Relaxed structures: amorphous SiO2/HfO2 with an oxide layer of 50% B and 50% Eu

Each slab has the added oxide between SiO2 below and HfO2 above. Learned potentials melted, quenched and relaxed it. DFT then relaxed only its middle, for up to 12 steps.

A slab (B4Eu4Hf24O108Si24), relaxed in r2SCAN:
164
Lattice="10.5 0 0 0 10.5 0 0 0 29" pbc="T T F"
O 7.371 4.934 5.284
O 4.651 5.591 5.256
O 1.428 1.684 5.531
O 9.384 2.866 5.526
O 2.756 3.813 5.492
O 6.246 7.569 5.47
O 9.777 0.232 5.795
Si 6.162 5.963 5.773
O 4.251 1.66 5.958
Si 10.389 1.69 6.099
O 6.855 2.518 6.135
Si 8.045 3.649 6.112
Si 3.29 5.213 6.074
O 2.093 6.323 6.087
O 6.211 10.37 6.096
Si 2.782 2.344 6.18
O 8.3 8.687 6.244
O 0.492 8.458 6.434
Si 6.706 8.83 6.416
Si 5.757 1.38 6.571
Si 9.676 9.382 6.679
Si 1.117 7.121 7.125
O 6.214 5.723 7.378
O 8.59 4.231 7.552
O 3.717 4.89 7.605
O 10.267 6.33 7.611
O 10.495 1.789 7.731
O 2.528 2.356 7.798
O 6.161 8.542 7.913
O 5.701 1.542 8.184
O 9.468 9.701 8.25
O 0.676 4.146 8.416
Si 9.78 4.975 8.377
Si 5.046 5.304 8.41
O 2.06 7.514 8.396
Si 1.121 2.605 8.572
O 5.378 3.979 9.261
O 4.913 6.608 9.346
Si 5.358 8.17 9.263
Si 5.378 2.367 9.545
O 3.952 8.979 9.488
Si 2.396 8.457 9.66
O 1.233 9.599 9.664
Si 10.103 9.689 9.718
O 9.253 5.247 9.871
O 1.428 2.235 10.124
O 4.022 1.833 10.233
O 9.367 8.342 10.341
O 6.501 8.447 10.379
O 9.665 0.455 10.585
O 6.569 2.291 10.672
O 2.2 7.637 11.021
Si 7.922 8.139 11.057
Si 2.694 1.997 11.16
Si 8.829 5.253 11.441
B 6.668 3.368 11.538
O 7.879 3.965 11.703
O 7.956 6.643 11.668
O 3.819 5.803 11.916
O 2.897 3.428 12.001
O 5.579 3.813 12.245
O 2.474 0.881 12.279
O 8.031 9.244 12.253
Si 2.858 7.039 12.376
Hf 9.589 0.775 12.527
O 10.026 5.325 12.49
Si 4.125 4.378 12.605
O 3.874 8.143 12.949
O 0.188 2.196 13.113
O 1.658 6.604 13.366
O 5.656 9.951 13.406
O 0.151 9.924 13.458
Si 7.235 9.811 13.585
Eu 1.198 4.185 13.67
O 8.004 0.723 13.796
Eu 10.06 7.498 13.773
Si 4.473 9.069 14.112
Hf 1.758 0.68 14.24
O 3.773 4.522 14.17
O 8.356 6.307 14.737
O 7.788 8.824 14.727
O 8.017 3.893 14.791
B 7.586 5.183 14.845
O 3.268 9.928 14.77
O 2.016 2.502 14.979
O 6.277 5.469 15.176
O 5.189 8.215 15.298
B 9.144 3.423 15.406
O 10.351 4.135 15.509
O 10.406 8.156 15.807
O 0.689 0.557 16.014
O 9.202 2.201 15.98
Hf 4.417 5.267 15.993
O 3.097 6.627 16.13
Eu 9.018 10.346 16.075
Hf 7.088 7.346 16.201
Hf 0.703 2.497 16.655
Hf 3.835 8.371 16.98
O 4.178 3.732 17.201
Si 0.597 8.128 17.274
O 7.697 8.805 17.307
O 1.958 9.04 17.326
O 5.374 6.685 17.383
O 8.136 6.181 17.461
O 4.891 10.001 17.468
O 2.612 1.859 17.614
B 3.018 3.145 17.59
O 1.887 4.038 17.77
O 0.977 6.697 17.922
O 8.351 0.535 18.017
O 10.124 8.898 18.314
O 0.06 2.109 18.523
O 8.125 3.45 18.675
Eu 1.421 0.247 18.947
O 3.896 8.214 19.018
Hf 8.375 5.266 19.12
Hf 1.555 5.404 19.192
Hf 8.245 9.334 19.165
Hf 8.773 1.781 19.447
Hf 5.053 9.952 19.377
Hf 5.13 6.718 19.51
O 6.465 8.306 19.615
O 6.904 0.301 19.945
O 10.228 5.223 19.93
O 3.394 5.58 19.873
O 3.327 0.172 19.99
O 6.627 5.461 19.968
O 9.907 0.111 20.051
O 1.488 1.563 21.596
O 4.983 1.562 21.59
O 8.492 1.565 21.588
O 1.488 6.812 21.593
O 4.986 6.813 21.592
O 8.489 6.816 21.59
O 1.486 4.29 21.786
O 4.984 4.291 21.781
O 8.485 4.293 21.783
O 1.489 9.539 21.784
O 4.985 9.541 21.788
O 8.488 9.545 21.784
Hf 3.236 0.159 22.081
Hf 6.736 0.158 22.075
Hf 10.239 0.161 22.077
Hf 3.235 5.411 22.077
Hf 6.735 5.41 22.076
Hf 10.235 5.41 22.076
Hf 1.486 2.826 23.178
Hf 4.984 2.825 23.171
Hf 8.486 2.824 23.171
Hf 1.486 8.075 23.175
Hf 4.986 8.074 23.176
Hf 8.487 8.077 23.172
O 6.737 1.535 23.541
O 10.236 1.535 23.547
O 3.236 6.785 23.548
O 6.738 6.785 23.544
O 10.237 6.787 23.544
O 3.237 1.536 23.55
O 3.236 3.977 23.604
O 6.733 3.974 23.597
O 10.234 3.976 23.601
O 3.235 9.226 23.608
O 6.737 9.226 23.601
O 10.237 9.228 23.602

A slab (B4Eu4Hf24O108Si24), relaxed in r2SCAN:
164
Lattice="10.5 0 0 0 10.5 0 0 0 29" pbc="T T F"
O 0.847 8.879 5.122
O 0.932 1.259 5.338
O 0.265 6.257 5.449
O 2.784 7.264 5.464
Si 1.23 7.497 5.892
O 1.045 3.868 6.043
Si 0.783 10.255 5.973
O 8.918 4.305 6.111
O 5.348 8.243 6.074
O 4.71 5.647 6.202
Si 4.135 7.156 6.321
Si 10.377 4.962 6.355
Si 1.398 2.364 6.466
O 9.794 10.191 6.569
O 8.168 1.87 6.692
O 2.973 2.084 6.768
O 4.761 0.127 6.858
O 6.418 3.913 6.889
O 2.071 10.156 6.991
Si 7.937 3.423 7.066
Si 5.804 9.42 7.142
O 7.31 9.97 7.074
Si 8.584 0.428 7.316
Si 3.33 0.616 7.398
Si 5.347 4.935 7.517
O 1.03 7.616 7.521
O 0.608 2.029 7.847
O 10.328 5.417 7.918
O 3.703 7.353 7.88
O 4.253 4.157 8.427
O 5.888 6.121 8.54
O 8.192 3.64 8.639
O 5.713 8.797 8.646
Si 0.256 6.779 8.686
O 9.165 0.664 8.838
Si 4.938 7.411 8.936
O 3.46 0.611 9.005
Si 0.631 2.139 9.474
O 9.518 7.368 9.552
O 1.443 6.606 9.842
O 2.1 2.504 9.986
O 10.247 3.357 10.034
Si 8.638 3.316 10.141
Si 4.418 4.037 10.079
O 4.141 7.266 10.325
Si 3.288 1.451 10.375
O 8.223 9.472 10.405
Si 9.004 0.477 10.49
O 0.231 0.864 10.479
O 4.527 2.496 10.557
O 8.137 1.886 10.715
O 5.749 4.743 10.672
O 3.181 4.85 10.739
Si 2.785 6.413 10.717
Si 8.604 7.939 10.774
O 7.345 6.927 11.08
O 8.258 4.485 11.181
Si 6.96 5.379 11.505
O 2.868 0.623 11.669
O 9.272 0.279 12.204
O 9.374 8.119 12.249
O 2.634 6.89 12.277
Eu 1.023 1.038 12.755
O 0.222 3.086 13.096
O 6.566 5.238 13.08
O 4.965 8.165 13.08
Si 9.008 9.468 13.107
B 10.029 4.095 13.406
Si 3.667 7.225 13.45
O 7.441 9.331 13.571
O 9.318 5.064 13.744
O 4.319 5.951 14.232
Si 6.14 8.562 14.151
O 10.099 9.853 14.28
Si 5.903 5.638 14.497
O 2.767 8.082 14.54
O 2.488 1.444 14.65
O 6.664 7.113 14.842
O 0.893 6.548 15.105
B 1.614 7.626 15.287
O 5.439 9.319 15.386
Eu 9.199 6.328 15.634
B 1.792 2.061 15.685
O 6.203 4.727 15.781
O 9.188 1.82 15.854
Eu 3.252 10.063 15.884
O 1.726 3.336 16.12
O 8.682 8.524 16.126
Hf 9.569 10.303 16.23
O 1.431 8.561 16.307
O 9.732 4.219 16.445
O 1.183 1.001 16.455
B 9.572 2.854 16.621
Eu 6.681 8.323 17.297
O 7.776 6.177 17.543
O 7.894 10.482 17.581
Hf 0.967 4.555 17.693
Hf 6.33 4.75 17.832
O 5.184 6.501 17.834
O 10.355 6.531 17.789
O 5.12 10.212 17.829
O 10.154 2.571 17.934
O 5.057 2.846 17.875
O 7.562 2.987 17.882
O 2.477 9.978 18.032
O 10.413 9.915 18.06
Hf 6.444 1.298 18.27
O 2.301 6.081 18.264
Hf 1.208 8.052 18.337
Hf 1.248 1.175 18.535
O 2.085 3.181 18.7
Hf 8.938 6.442 19.305
O 7.944 8.256 19.257
Hf 3.986 6.579 19.404
Hf 3.88 2.833 19.493
Hf 8.845 3.079 19.502
Hf 3.922 9.892 19.473
Hf 8.943 9.978 19.488
O 10.325 4.647 19.649
O 7.703 4.787 19.632
O 2.7 8.17 19.655
O 2.769 1.106 19.839
O 7.837 1.229 19.774
O 4.85 4.686 19.789
O 5.23 1.214 19.941
O 10.408 8.132 19.92
O 5.164 8.229 19.924
O 10.391 1.13 19.993
O 3.988 2.945 21.565
O 9.235 2.943 21.561
O 3.983 6.437 21.567
O 9.232 6.437 21.569
O 3.986 9.936 21.568
O 9.234 9.934 21.567
O 1.26 2.939 21.762
O 6.512 2.938 21.757
O 1.258 6.438 21.77
O 6.509 6.437 21.764
O 1.26 9.936 21.765
O 6.51 9.937 21.762
Hf 0.148 1.188 22.048
Hf 5.394 4.687 22.049
Hf 5.398 1.188 22.05
Hf 0.145 4.688 22.054
Hf 0.145 8.187 22.057
Hf 5.395 8.185 22.051
Hf 2.732 2.938 23.149
Hf 7.982 2.938 23.145
Hf 7.98 9.936 23.149
Hf 2.731 6.436 23.154
Hf 7.98 6.436 23.152
Hf 2.731 9.936 23.152
O 4.026 1.19 23.52
O 9.274 1.19 23.515
O 4.023 4.687 23.523
O 9.274 4.686 23.525
O 4.023 8.187 23.522
O 9.273 8.187 23.527
O 1.585 1.188 23.575
O 6.835 1.189 23.575
O 1.583 4.686 23.581
O 6.833 4.686 23.575
O 1.583 8.19 23.584
O 6.832 8.188 23.577
